Relaxed point defects in AgCuCdGeSe4 (I-4)

Each is one defect in a periodic cell, named by the atoms that it adds and removes. Nearby atoms may have rearranged, and its site needn't be the most stable one. Unless it was free, the lattice is the bulk crystal's, which may come from another functional.

Ge in place of one Ag atom (Ag5Cd6Cu6Ge7Se24, charge +2, atomic moments summing to 0.8 μB), relaxed in r2SCAN+rVV10:
48
Lattice="2.9314 -8.7942 -5.6514 2.9314 8.7942 -5.6514 8.7942 -2.9314 5.6514" pbc="T T T"
Cd 5.805 2.972 -8.453
Cd 5.967 -2.987 -8.423
Ge 8.832 -0.066 -8.437
Se 4.355 -4.582 -7.028
Se 7.353 -1.237 -6.988
Se 4.388 1.253 -7.018
Cu 5.797 -5.89 -5.693
Ag 8.723 -2.984 -5.607
Cu 5.851 0.003 -5.613
Cu 11.696 -0.019 -5.622
Ag 2.952 2.918 -5.621
Se 4.58 -7.39 -4.282
Se 7.041 -4.431 -4.259
Se 13.011 -4.394 -4.252
Se 4.601 -1.509 -4.278
Se 10.439 -1.521 -4.286
Se 7.124 1.496 -4.273
Se 4.642 4.357 -4.278
Cd 3.006 0.072 -2.879
Ge 11.654 2.902 -2.857
Cd 8.75 5.804 -2.854
Cd 8.799 -5.85 -2.849
Ge 5.841 -2.944 -2.823
Ge 11.712 -2.873 -2.805
Cd 8.761 -0.018 -2.824
Ge 5.887 2.923 -2.82
Se 10.276 -10.033 -1.386
Se 7.315 -7.536 -1.386
Se 4.38 -4.17 -1.378
Se 10.308 -4.185 -1.407
Se 1.45 -1.655 -1.397
Se 7.285 -1.7 -1.378
Se 10.29 1.647 -1.374
Se 4.438 1.696 -1.365
Se 7.284 4.196 -1.349
Cu 8.802 -2.948 -0.051
Ag 5.854 -5.845 -0.011
Ag 11.717 -5.846 0.005
Cu 2.921 -2.884 0.016
Ag 5.913 0.034 -0.008
Cu 8.83 2.952 -0.035
Ge 11.708 5.844 -0.016
Se 10.029 -7.28 1.361
Se 7.548 -4.409 1.356
Se 10.037 -1.462 1.355
Se 4.221 -1.417 1.363
Se 7.579 1.468 1.371
Ge 8.856 0.029 2.777

Ge in place of one Cu atom (Ag6Cd6Cu5Ge7Se24, charge +3), relaxed in r2SCAN+rVV10:
48
Lattice="2.9314 -8.7942 -5.6514 2.9314 8.7942 -5.6514 8.7942 -2.9314 5.6514" pbc="T T T"
Cd 5.747 -3.044 -8.52
Se 4.379 1.287 -7.051
Se 4.343 -4.653 -6.998
Se 7.352 -1.311 -7.013
Cu 5.849 -5.895 -5.65
Ge 5.855 -0.002 -5.646
Ag 2.928 2.984 -5.595
Ag 8.86 -2.97 -5.541
Se 4.573 -7.374 -4.291
Se 7.115 -4.406 -4.281
Se 13.025 -4.395 -4.332
Se 4.547 -1.494 -4.27
Se 10.582 -1.51 -4.264
Se 7.165 1.512 -4.278
Se 4.625 4.397 -4.28
Cd 3.046 -5.753 -2.886
Ge 11.704 -3.083 -2.869
Ge 5.902 -8.69 -2.838
Cd 8.817 -5.901 -2.833
Ge 5.984 -2.951 -2.794
Cd 8.903 -0.097 -2.786
Cd 2.808 0.114 -2.769
Ge 5.762 2.963 -2.76
Se 10.282 -10.049 -1.401
Se 10.228 -4.16 -1.366
Se 4.431 -4.078 -1.386
Se 1.444 -1.701 -1.418
Se 10.296 1.672 -1.412
Se 7.302 4.162 -1.392
Se 7.326 -7.548 -1.33
Se 7.28 -1.596 -1.349
Se 4.427 1.631 -1.326
Ag 11.669 -5.865 -0.075
Ag 5.874 -5.815 -0.113
Cu 8.848 -8.792 -0.005
Cu 2.911 -2.892 -0.008
Cu 8.727 -2.901 -0.001
Cu 8.811 2.92 -0.033
Ag 5.821 -0.037 0.156
Se 10.013 -1.417 1.337
Se 10.065 -7.306 1.378
Se 7.514 -4.432 1.352
Se 7.557 1.45 1.361
Se 4.106 -1.464 1.455
Ge 8.784 -5.862 2.786
Cd 5.878 -2.937 2.827
Ge 8.769 -0.001 2.809
Ag 8.814 -2.939 5.557

Ge in place of one Cd atom (Ag6Cd5Cu6Ge7Se24, charge +2), relaxed in r2SCAN+rVV10:
48
Lattice="2.9314 -8.7942 -5.6514 2.9314 8.7942 -5.6514 8.7942 -2.9314 5.6514" pbc="T T T"
Cd 5.862 -2.934 -8.474
Ge 8.812 -0.019 -8.404
Se 4.482 1.376 -7.078
Se 4.354 -4.609 -7.047
Se 7.339 -1.24 -7.003
Cu 5.842 -5.85 -5.662
Ag 8.805 -2.922 -5.651
Cu 5.86 0.06 -5.655
Ag 2.937 2.914 -5.661
Ag 8.723 2.943 -5.651
Cu 5.823 5.819 -5.656
Ag 2.962 -8.721 -5.646
Se 7.143 -4.402 -4.283
Se 13.017 -4.35 -4.298
Se 4.587 -1.498 -4.335
Se 10.469 -1.462 -4.263
Se 4.553 -7.245 -4.199
Se 7.104 1.488 -4.209
Se 4.593 4.348 -4.248
Ge 5.861 -2.944 -2.922
Ge 11.757 -2.913 -2.892
Cd 2.937 0.007 -2.852
Ge 2.957 -5.884 -2.825
Cd 8.867 -5.842 -2.804
Cd 8.758 -0.037 -2.777
Ge 5.841 2.936 -2.785
Ge 11.729 2.904 -2.757
Se 10.284 -10.072 -1.457
Se 4.299 -4.268 -1.461
Se 10.358 -4.114 -1.354
Se 7.217 -1.754 -1.359
Se 1.447 -1.661 -1.367
Se 4.401 1.657 -1.355
Se 7.309 4.216 -1.393
Se 7.327 -7.506 -1.347
Se 10.269 1.669 -1.35
Cu 8.841 -8.813 -0.027
Ag 11.679 -5.906 0.013
Cu 8.763 -2.947 -0.015
Ag 5.882 0.004 0.026
Cu 8.79 2.973 -0.015
Se 7.597 -4.516 1.336
Se 10.039 -1.461 1.339
Se 4.126 -1.409 1.343
Se 7.564 1.458 1.354
Se 10.158 -7.457 1.46
Cd 5.864 -2.956 2.744
Ge 8.809 0.001 2.786

Cd in place of one Ag atom (Ag11Cd13Cu12Ge12Se48, charge +1), relaxed in r2SCAN+rVV10:
96
Lattice="-8.7942 -8.7942 -5.6514 8.7942 -8.7942 -5.6514 5.8628 -5.8628 11.3028" pbc="T T T"
Se 1.687 -16.121 -9.886
Cd -0.032 -14.601 -8.437
Se 1.485 -18.844 -7.015
Se -4.378 -12.967 -7.032
Se 1.505 -12.971 -7.017
Cu 0.001 -11.723 -5.651
Cu 5.878 -11.729 -5.663
Ag 2.921 -8.796 -5.653
Cu -0.001 -17.585 -5.642
Ag -2.94 -14.64 -5.644
Ag 2.938 -14.648 -5.635
Cu -5.864 -11.721 -5.643
Ag -2.923 -8.79 -5.648
Se 4.617 -19.09 -4.269
Se 1.256 -16.092 -4.272
Se -1.242 -13.22 -4.276
Se 4.626 -13.205 -4.271
Se -4.603 -10.236 -4.277
Se 1.249 -10.231 -4.271
Se -1.242 -7.352 -4.273
Se 4.602 -7.355 -4.279
Se 7.118 -10.257 -4.235
Cd 2.934 -17.583 -2.825
Ge 0.007 -14.654 -2.824
Ge 5.869 -14.658 -2.831
Cd 8.832 -11.786 -2.782
Cd -2.914 -11.737 -2.824
Cd 2.927 -11.726 -2.829
Ge -5.845 -8.837 -2.802
Ge 0.004 -8.792 -2.824
Ge 5.854 -8.748 -2.804
Cd -2.931 -5.88 -2.834
Cd 2.923 -5.858 -2.816
Se 4.397 -21.757 -1.415
Se -1.427 -15.909 -1.382
Se 4.432 -15.905 -1.387
Se 1.446 -13.409 -1.378
Se 7.29 -13.411 -1.367
Se -1.438 -10.042 -1.383
Se 4.444 -10.044 -1.389
Se -4.439 -7.547 -1.375
Se 1.447 -7.55 -1.378
Se 7.308 -7.53 -1.362
Se -1.433 -4.19 -1.379
Cd 5.862 -23.443 -0.002
Ag 5.861 -17.576 0.001
Cu -2.921 -14.659 -0.013
Cu 2.945 -14.657 -0.006
Cu 8.799 -14.659 -0.004
Ag 0.01 -11.719 -0.015
Ag 5.86 -11.724 0.007
Cu -2.931 -8.796 -0.003
Cu 2.946 -8.802 -0.007
Ag 0.003 -5.874 -0.003
Se 4.176 -19.014 1.373
Se 1.69 -16.157 1.361
Se 7.549 -16.148 1.379
Se -1.671 -13.169 1.363
Se 4.183 -13.164 1.38
Se 10.042 -13.157 1.37
Se 1.688 -10.289 1.371
Se 7.546 -10.29 1.379
Se -1.68 -7.304 1.373
Se 4.191 -7.306 1.375
Se 1.686 -4.436 1.371
Ge 2.93 -17.579 2.833
Ge 8.792 -17.59 2.823
Cd 5.865 -14.656 2.827
Cd 11.675 -14.692 2.791
Cd 0.061 -14.62 2.783
Ge -2.885 -11.707 2.806
Ge 2.946 -11.714 2.823
Ge 8.796 -11.724 2.829
Cd 0.017 -8.788 2.812
Cd 5.871 -8.793 2.826
Ge 2.948 -5.87 2.823
Se 4.371 -16.338 4.275
Se 10.225 -16.345 4.282
Se 1.511 -12.97 4.276
Se 7.362 -12.972 4.274
Se -1.487 -10.465 4.28
Se 4.378 -10.47 4.274
Se 10.241 -10.477 4.269
Se 1.498 -7.107 4.266
Se 4.374 -4.611 4.27
Cu 0.009 -11.721 5.639
Ag 2.92 -8.802 5.639
Ag 8.798 -8.798 5.644
Cu 5.872 -11.723 5.65
Cu 11.711 -11.721 5.664
Ag 2.939 -2.938 5.653
Se 1.252 -10.241 7.034
Se 7.113 -10.219 7.03
Se 4.604 -7.347 7.011
Ge 5.826 -8.804 8.452
Se 7.328 -7.539 9.885

Cd in place of one Cu atom (Ag12Cd13Cu11Ge12Se48, charge +1), relaxed in r2SCAN+rVV10:
96
Lattice="-8.7942 -8.7942 -5.6514 8.7942 -8.7942 -5.6514 5.8628 -5.8628 11.3028" pbc="T T T"
Se 1.693 -16.169 -9.951
Cd 0.056 -14.586 -8.571
Se 1.603 -19.001 -7.17
Se -4.366 -12.988 -7.042
Se 1.494 -12.97 -7.04
Ag 2.994 -14.614 -5.729
Cu -5.843 -11.731 -5.663
Cu 0.008 -11.729 -5.653
Cu 5.88 -11.734 -5.659
Ag 2.918 -8.835 -5.651
Se 4.635 -19.08 -4.265
Se -1.231 -13.221 -4.267
Se 4.624 -13.208 -4.264
Se 1.25 -10.254 -4.259
Se -4.578 -10.238 -4.311
Se 7.116 -10.213 -4.301
Se -1.248 -7.367 -4.267
Se 4.585 -7.359 -4.311
Se 1.411 -15.989 -4.133
Cd 8.746 -11.814 -2.933
Ge -5.807 -8.789 -2.88
Ge 5.815 -8.805 -2.881
Ge 5.861 -14.67 -2.829
Ge -0.009 -14.613 -2.764
Cd -2.932 -11.735 -2.822
Cd 2.929 -11.738 -2.82
Ge -0.001 -8.807 -2.823
Cd -2.923 -5.866 -2.832
Cd 2.924 -5.872 -2.825
Cd 3.015 -17.654 -2.727
Se 7.186 -7.383 -1.51
Se 4.425 -21.769 -1.381
Se 7.309 -13.42 -1.388
Se -1.436 -10.061 -1.382
Se 4.418 -10.02 -1.382
Se -4.417 -7.569 -1.381
Se 1.433 -7.551 -1.385
Se -1.431 -4.19 -1.382
Se -1.423 -15.904 -1.345
Se 4.447 -15.893 -1.343
Se 1.437 -13.385 -1.333
Ag 5.801 -11.771 -0.089
Ag 5.888 -17.594 0.001
Cu 2.932 -14.655 0.012
Cu 8.792 -14.663 0.002
Ag -0.013 -11.71 0.03
Cu -2.912 -8.801 -0.005
Cu 2.917 -8.789 0.004
Cd 8.795 -8.794 0
Ag -0.011 -5.882 -0.011
Ag 11.756 -11.774 0.095
Ag 5.81 -5.821 0.105
Se 4.17 -19.01 1.345
Se 1.704 -4.456 1.335
Se 7.548 -16.152 1.387
Se 1.686 -16.15 1.387
Se -1.682 -13.173 1.383
Se 4.183 -13.171 1.394
Se 10.033 -13.183 1.396
Se 1.687 -10.287 1.387
Se -1.68 -7.31 1.381
Se 4.168 -7.322 1.405
Se 7.386 -10.404 1.515
Ge 2.935 -17.593 2.828
Ge 8.809 -17.586 2.824
Cd -0.001 -14.668 2.828
Cd 5.858 -14.676 2.83
Cd 11.745 -14.677 2.836
Ge -2.916 -11.738 2.834
Ge 2.928 -11.729 2.832
Cd 0.005 -8.802 2.83
Ge 2.923 -5.863 2.838
Ge 8.805 -11.784 2.885
Cd 5.79 -8.757 2.939
Se 4.373 -16.356 4.276
Se 10.241 -16.349 4.278
Se 1.492 -12.986 4.265
Se 7.344 -13.004 4.306
Se -1.486 -10.483 4.275
Se 4.338 -10.496 4.319
Se 10.206 -10.478 4.304
Se 1.489 -7.113 4.279
Se 4.371 -4.614 4.272
Ag -2.919 -14.66 5.62
Ag 2.952 -14.646 5.628
Cu 0.014 -11.731 5.644
Cu 11.728 -11.731 5.643
Cu 5.86 -11.733 5.662
Ag 2.916 -8.785 5.669
Ag 8.787 -8.792 5.696
Cu 5.853 -5.861 5.655
Se 1.248 -10.244 7.036
Se 7.107 -10.243 7.036
Se 4.617 -7.365 7.028
Ge 5.868 -8.798 8.479
Se 7.308 -7.558 9.925

One Cu vacancy (Ag12Cd12Cu11Ge12Se48, charge -1), relaxed in r2SCAN+rVV10:
95
Lattice="-8.7942 -8.7942 -5.6514 8.7942 -8.7942 -5.6514 5.8628 -5.8628 11.3028" pbc="T T T"
Se 1.675 -16.145 -9.908
Cd -0.06 -14.753 -8.382
Se 1.416 -18.651 -6.969
Se -4.364 -12.987 -7.007
Se 1.503 -13.023 -7.01
Ag -2.844 -14.715 -5.756
Cu 0.01 -11.743 -5.657
Cu 5.843 -11.725 -5.639
Ag 2.92 -8.803 -5.643
Ag 8.775 -8.796 -5.617
Ag 2.855 -14.761 -5.515
Se 4.558 -19.093 -4.285
Se 1.047 -16.158 -4.325
Se -1.27 -13.214 -4.261
Se 4.589 -13.245 -4.281
Se -4.609 -10.233 -4.268
Se 1.236 -10.238 -4.261
Se -1.256 -7.35 -4.269
Se 4.596 -7.354 -4.272
Se 7.093 -10.246 -4.247
Cd 2.827 -17.532 -2.911
Ge 0.013 -14.661 -2.834
Ge 5.856 -14.646 -2.804
Cd -2.941 -11.735 -2.811
Cd 2.936 -11.731 -2.815
Ge -5.884 -8.818 -2.808
Ge -0.008 -8.79 -2.813
Ge 5.866 -8.767 -2.804
Cd -2.943 -5.864 -2.814
Cd 2.928 -5.861 -2.818
Cd 8.836 -11.643 -2.726
Se 4.418 -21.777 -1.372
Se -1.464 -15.891 -1.393
Se 4.395 -15.929 -1.406
Se 1.429 -13.4 -1.367
Se 7.269 -13.376 -1.354
Se 4.43 -10.062 -1.38
Se -1.457 -10.027 -1.362
Se -4.446 -7.526 -1.38
Se 1.432 -7.541 -1.361
Se -1.446 -4.175 -1.371
Se 7.351 -7.724 -1.31
Ag 11.606 -11.654 -0.105
Ag 5.831 -17.59 0.005
Cu 2.934 -14.662 -0.003
Cu 8.78 -14.64 0.001
Ag -0.01 -11.714 0.009
Cu -2.969 -8.786 0.015
Cu 2.953 -8.791 0
Ag -0.008 -5.853 0.026
Cu 2.921 -2.933 0.009
Ag 5.921 -11.634 0.13
Se 7.724 -10.226 1.319
Se 4.194 -19.057 1.415
Se 1.679 -16.159 1.381
Se 7.534 -16.158 1.37
Se -1.697 -13.157 1.385
Se 10.044 -13.16 1.391
Se 4.187 -13.149 1.365
Se 1.68 -10.276 1.382
Se -1.696 -7.299 1.393
Se 4.207 -7.278 1.369
Se 1.654 -4.4 1.416
Cd 5.949 -8.846 2.731
Ge 2.929 -17.603 2.833
Ge 8.765 -17.609 2.836
Cd -0.008 -14.656 2.823
Cd 5.856 -14.66 2.817
Cd 11.706 -14.663 2.829
Ge -2.965 -11.712 2.821
Ge 2.937 -11.717 2.825
Ge 8.765 -11.712 2.82
Cd -0.01 -8.794 2.833
Ge 2.937 -5.862 2.82
Se 4.389 -10.45 4.243
Se 10.21 -16.352 4.274
Se 4.371 -16.343 4.272
Se 1.491 -12.965 4.271
Se 7.345 -12.986 4.275
Se -1.514 -10.475 4.273
Se 10.23 -10.479 4.267
Se 1.484 -7.105 4.27
Se 4.329 -4.595 4.299
Ag 2.929 -14.655 5.645
Cu 5.854 -11.716 5.648
Ag 2.925 -8.798 5.64
Ag 8.782 -8.782 5.622
Cu 5.845 -5.853 5.649
Cu -0.015 -11.725 5.655
Cu 11.721 -11.721 5.655
Se 1.243 -10.229 7.027
Se 7.115 -10.227 7.03
Se 4.603 -7.357 7.034
Ge 5.859 -8.793 8.481
Se 7.291 -7.538 9.931

One Ag vacancy (Ag11Cd12Cu12Ge12Se48, charge -1), relaxed in r2SCAN+rVV10:
95
Lattice="-8.7942 -8.7942 -5.6514 8.7942 -8.7942 -5.6514 5.8628 -5.8628 11.3028" pbc="T T T"
Cd 0.064 -14.748 -8.596
Se 1.48 -13.014 -7.082
Se 1.51 -18.857 -7.046
Se -4.402 -12.926 -7.021
Cu 0.017 -17.587 -5.671
Ag -2.946 -14.638 -5.687
Cu 0.023 -11.75 -5.67
Cu -5.94 -11.62 -5.719
Ag 2.957 -14.622 -5.641
Cu 5.986 -11.644 -5.577
Se 7.26 -10.007 -4.425
Se -7.232 -7.581 -4.423
Se 1.27 -16.093 -4.276
Se -1.247 -13.226 -4.278
Se 4.666 -13.18 -4.281
Se -4.602 -10.242 -4.27
Se 1.26 -10.24 -4.285
Se -1.241 -7.361 -4.281
Se 4.619 -7.345 -4.266
Se 4.614 -19.098 -4.244
Cd 8.749 -11.633 -2.937
Ge -5.888 -8.774 -2.868
Ge 5.915 -8.812 -2.874
Cd 2.947 -17.585 -2.813
Ge 0.003 -14.665 -2.827
Ge 5.878 -14.633 -2.81
Cd -2.929 -11.731 -2.824
Cd 2.948 -11.729 -2.831
Ge 0.006 -8.801 -2.83
Cd -2.928 -5.861 -2.824
Cd 2.945 -5.864 -2.82
Se -1.432 -15.913 -1.371
Se 4.436 -15.885 -1.359
Se 1.433 -13.396 -1.384
Se 7.351 -13.369 -1.408
Se 4.46 -10.05 -1.407
Se -1.434 -10.041 -1.373
Se 1.44 -7.553 -1.376
Se -4.439 -7.541 -1.394
Se 7.304 -7.526 -1.393
Se -1.438 -4.189 -1.385
Se 4.663 -21.901 -1.22
Ag 0.028 -17.597 0
Ag 5.861 -17.59 0.026
Cu 2.908 -14.652 0.014
Cu 8.818 -14.644 -0.001
Ag -0.006 -11.723 0.022
Ag 5.875 -11.733 0.001
Ag 11.721 -11.731 0.011
Cu -2.946 -8.796 0.004
Cu 2.96 -8.801 -0.014
Ag 0.012 -5.857 0.015
Se 4.167 -19.049 1.368
Se 1.65 -16.121 1.426
Se 7.561 -16.142 1.381
Se -1.665 -13.166 1.406
Se 4.183 -13.162 1.385
Se 10.094 -13.201 1.433
Se 1.701 -10.283 1.379
Se 7.572 -10.292 1.38
Se -1.688 -7.297 1.386
Se 4.196 -7.297 1.377
Se 1.698 -4.398 1.365
Ge 2.931 -17.595 2.816
Ge 8.813 -17.589 2.838
Cd 5.872 -14.659 2.828
Ge 2.921 -11.736 2.846
Ge 8.833 -11.728 2.83
Cd 0.008 -8.792 2.83
Cd 5.869 -8.805 2.825
Ge 2.935 -5.847 2.816
Cd -0.085 -14.721 2.949
Ge -2.945 -11.758 2.877
Cd 11.832 -14.611 2.955
Se 10.265 -16.366 4.294
Se 4.378 -16.348 4.268
Se 1.464 -12.959 4.295
Se 7.372 -12.968 4.272
Se -1.48 -10.465 4.273
Se 4.368 -10.473 4.28
Se 10.28 -10.506 4.294
Se 1.512 -7.112 4.272
Se 4.378 -4.62 4.281
Ag 2.93 -14.652 5.633
Ag 8.816 -14.664 5.642
Cu 11.818 -11.831 5.577
Cu -0.105 -11.795 5.728
Cu 5.88 -11.716 5.655
Ag 2.916 -8.808 5.689
Cu 5.864 -5.87 5.674
Se 1.214 -10.266 7.027
Se 7.126 -10.216 7.055
Se 4.601 -7.369 7.053
Ge 5.894 -8.762 8.527
Se 7.075 -7.416 10.082

Ag in place of one Cd atom (Ag13Cd11Cu12Ge12Se48, charge -1), relaxed in r2SCAN+rVV10:
96
Lattice="-8.7942 -8.7942 -5.6514 8.7942 -8.7942 -5.6514 5.8628 -5.8628 11.3028" pbc="T T T"
Ag 0.006 -17.569 -11.267
Se 1.681 -16.137 -9.908
Ag 0.001 -14.672 -8.481
Se 1.476 -12.98 -7.062
Se 1.504 -18.828 -7.045
Se -4.369 -12.968 -7.043
Ag 2.924 -20.507 -5.662
Ag 2.914 -14.637 -5.695
Cu -5.858 -11.723 -5.659
Cu 0.017 -11.737 -5.669
Cu 5.861 -11.726 -5.652
Ag 2.932 -8.8 -5.637
Se 4.608 -19.079 -4.271
Se 1.255 -16.094 -4.283
Se -1.249 -13.223 -4.288
Se 4.608 -13.231 -4.287
Se -4.594 -10.25 -4.274
Se 1.235 -10.233 -4.276
Se 7.104 -10.233 -4.266
Se -1.257 -7.354 -4.274
Se 4.616 -7.372 -4.263
Ge -5.865 -8.779 -2.864
Cd 2.925 -17.582 -2.824
Ge 0.001 -14.659 -2.838
Ge 5.862 -14.647 -2.824
Cd -2.925 -11.742 -2.835
Cd 2.925 -11.734 -2.846
Cd 8.796 -11.706 -2.828
Ge 0.002 -8.788 -2.825
Ge 5.88 -8.79 -2.788
Cd -2.951 -5.866 -2.827
Cd 2.953 -5.867 -2.828
Se 4.422 -21.763 -1.367
Se -1.443 -15.908 -1.392
Se 4.437 -15.911 -1.378
Se 1.435 -13.408 -1.387
Se 7.31 -13.403 -1.381
Se 4.403 -10.067 -1.391
Se -1.437 -10.046 -1.384
Se -4.427 -7.554 -1.382
Se 1.439 -7.537 -1.378
Se 7.316 -7.545 -1.398
Se -1.442 -4.182 -1.386
Cu 2.922 -20.507 0.013
Ag -0.002 -17.583 -0.006
Ag 5.834 -17.604 0.045
Cu -2.929 -14.657 -0.001
Cu 2.936 -14.659 -0.007
Cu 8.799 -14.657 0.001
Ag -0.003 -11.726 -0.002
Ag 5.862 -11.723 -0.007
Cu -2.93 -8.796 -0.001
Cu 2.935 -8.795 -0.003
Cu 8.786 -8.79 -0.012
Ag -0.005 -5.86 -0.001
Ag 5.876 -5.877 -0.044
Se 4.178 -19.05 1.404
Se 7.552 -16.152 1.38
Se 1.66 -16.128 1.38
Se -1.685 -13.161 1.386
Se 4.188 -13.168 1.376
Se 10.048 -13.158 1.378
Se 1.679 -10.285 1.38
Se 7.545 -10.285 1.369
Se -1.681 -7.3 1.382
Se 4.185 -7.29 1.367
Se 1.679 -4.419 1.376
Ge 2.938 -17.601 2.788
Cd -0.006 -14.655 2.842
Cd 5.864 -14.68 2.827
Cd 11.732 -14.647 2.834
Ge -2.938 -11.72 2.838
Ge 2.933 -11.731 2.823
Ge 8.786 -11.724 2.825
Cd -0.009 -8.801 2.833
Cd 5.859 -8.797 2.81
Ge 2.93 -5.863 2.82
Ge 8.78 -17.591 2.863
Se 4.359 -16.348 4.264
Se 10.247 -16.32 4.272
Se 1.487 -12.957 4.277
Se 7.355 -12.987 4.273
Se -1.504 -10.468 4.284
Se 4.368 -10.471 4.269
Se 10.227 -10.48 4.27
Se 1.493 -7.114 4.269
Se 4.363 -4.615 4.274
Ag 2.927 -14.657 5.635
Cu 5.864 -11.727 5.647
Cu -0.013 -11.725 5.664
Ag 2.922 -8.796 5.662
Se 1.242 -10.221 7.041
Se 7.118 -10.237 7.028
Se 4.615 -7.356 7.031
Ge 5.87 -8.797 8.478
Se 7.284 -7.539 9.936
